Relaxed surfaces of La2In3Sn3 (P4mm)

Miller indices refer to the conventional cell with roughly a = 4.8 Å, c = 9.6 Å. A slab's termination, or an adsorbate's site, needn't be the most stable one. Unless it was free, the lattice is the bulk crystal's, which may come from another functional.

A (112) slab (12 In, 8 La and 12 Sn atoms), relaxed in r2SCAN with the first 16 atoms held:
32
Lattice="6.6752 0 0 0 11.9243 0 0 0 24.1875" pbc="T T F"
Sn 3.338 0.138 10.586
In 0 6.279 10.707
La 3.338 6.301 10.722
In 1.669 9.296 10.731
In 5.006 9.296 10.731
La 0 0.509 10.836
Sn 1.669 3.405 10.779
Sn 5.006 3.405 10.779
Sn 0 10.194 13.351
Sn 1.669 1.536 13.544
Sn 5.006 1.536 13.544
La 0 4.433 13.487
In 3.338 4.411 13.472
In 1.669 7.428 13.497
In 5.006 7.428 13.497
La 3.338 10.565 13.602
In 1.687 11.245 7.902
In 4.988 11.245 7.902
Sn 0 2.565 8.008
Sn 1.54 5.275 7.985
Sn 5.135 5.275 7.985
La 0 8.229 8.046
In 3.338 8.608 8.013
La 3.338 2.391 8.202
La 0 8.615 16.145
La 3.338 2.497 16.155
Sn 3.338 8.253 16.179
Sn 1.519 11.645 16.246
Sn 5.156 11.645 16.246
In 0 2.379 16.329
In 1.756 5.582 16.288
In 4.919 5.582 16.288

A (113) slab (15 In, 10 La and 15 Sn atoms), relaxed in r2SCAN with the first 16 atoms held:
40
Lattice="6.6752 0 0 3.3376 14.0672 0 0 0 26.9606" pbc="T T F"
La 3.338 4.55 11.51
In 6.675 4.531 11.49
In 5.006 7.484 12.108
In 8.344 7.484 12.108
Sn 3.338 10.225 12.509
La 6.675 10.539 12.827
Sn 5.006 13.39 13.34
Sn 8.344 13.39 13.34
In 3.338 2.155 13.835
La 6.675 2.174 13.854
In 1.669 5.109 14.452
In 5.006 5.109 14.452
Sn 6.675 7.849 14.853
La 3.338 8.163 15.172
Sn 5.006 11.014 15.685
Sn 8.344 11.014 15.685
Sn 6.677 1.51 8.228
La 3.34 1.217 8.363
Sn 1.566 4.069 8.592
Sn 5.113 4.068 8.597
La 6.676 6.927 9.264
In 3.338 7.311 9.279
In 4.951 9.904 9.651
In 8.401 9.904 9.65
Sn 6.677 12.391 9.984
La 3.338 12.902 10.539
Sn 1.622 1.745 11.007
Sn 5.056 1.747 11.007
In 3.339 13.71 16.064
La 6.676 13.888 16.123
In 1.686 2.812 16.838
In 4.988 2.813 16.838
Sn 3.338 5.372 17.297
La 6.675 5.833 17.321
Sn 5.147 8.754 18.016
Sn 8.205 8.752 18.016
La 3.337 11.452 18.481
In 6.675 11.377 18.559
In 1.544 0.439 18.836
In 5.136 0.445 18.834

A (001) slab (6 In, 4 La and 6 Sn atoms), relaxed in r2SCAN with the first 8 atoms held:
16
Lattice="4.7201 0 0 0 4.7201 0 0 0 33.1913" pbc="T T F"
La 0 0 13.004
In 2.36 2.36 12.976
In 2.36 0 15.491
In 0 2.36 15.491
Sn 2.36 2.36 17.701
La 0 0 18.149
Sn 2.36 0 20.516
Sn 0 2.36 20.516
Sn 2.36 2.36 8.233
La 0 0 8.398
Sn 2.36 0 10.658
Sn 0 2.36 10.658
La 0 0 22.819
In 2.36 2.36 22.911
In 2.36 0 25.326
In 0 2.36 25.326

A (111) slab (24 In, 16 La and 24 Sn atoms), relaxed in r2SCAN with the first 20 atoms held:
64
Lattice="6.6752 0 0 0 20.8585 0 0 0 28.2883" pbc="T T F"
In 1.669 10.095 12.536
In 5.006 10.095 12.536
In 1.669 20.524 12.536
In 5.006 20.524 12.536
La 0 7.205 13.321
In 3.338 7.179 13.312
In 0 17.608 13.312
La 3.338 17.634 13.321
Sn 1.669 4.427 14.144
Sn 5.006 4.427 14.144
Sn 1.669 14.856 14.144
Sn 5.006 14.856 14.144
Sn 0 1.226 14.824
Sn 3.338 11.655 14.824
La 3.338 1.65 14.968
La 0 12.079 14.968
In 1.669 9.027 15.698
In 5.006 9.027 15.698
In 1.669 19.456 15.698
In 5.006 19.456 15.698
Sn 1.469 6.505 7.964
Sn 5.206 6.505 7.964
Sn 0 3.923 8.585
Sn 3.338 14.032 8.641
La 3.338 3.759 8.84
La 0 14.172 8.864
In 1.734 0.746 9.351
In 4.941 0.746 9.351
In 1.693 11.282 9.417
In 4.983 11.282 9.417
In 0 8.597 9.789
In 3.338 18.946 10.004
La 3.338 8.338 10.117
La 0 18.782 10.218
Sn 1.813 16.071 10.764
Sn 4.863 16.071 10.764
Sn 1.649 5.556 10.972
Sn 5.026 5.556 10.972
Sn 3.338 2.278 11.714
Sn 0 12.818 11.759
La 0 2.713 11.879
La 3.338 13.198 11.928
La 3.338 6.101 16.396
In 0 5.985 16.474
La 0 16.515 16.452
In 3.338 16.63 16.53
Sn 1.708 13.733 17.288
Sn 4.968 13.733 17.288
Sn 1.713 3.298 17.451
Sn 4.962 3.298 17.451
La 0 0.451 17.962
Sn 3.338 0.084 18.082
La 3.338 10.849 18.052
Sn 0 10.577 18.291
In 1.581 7.857 18.758
In 5.094 7.857 18.758
In 1.75 18.369 18.859
In 4.925 18.369 18.859
La 0 5.023 19.581
La 3.338 15.37 19.575
In 3.338 4.858 19.705
In 0 15.241 19.73
Sn 1.462 12.613 20.225
Sn 5.213 12.613 20.225
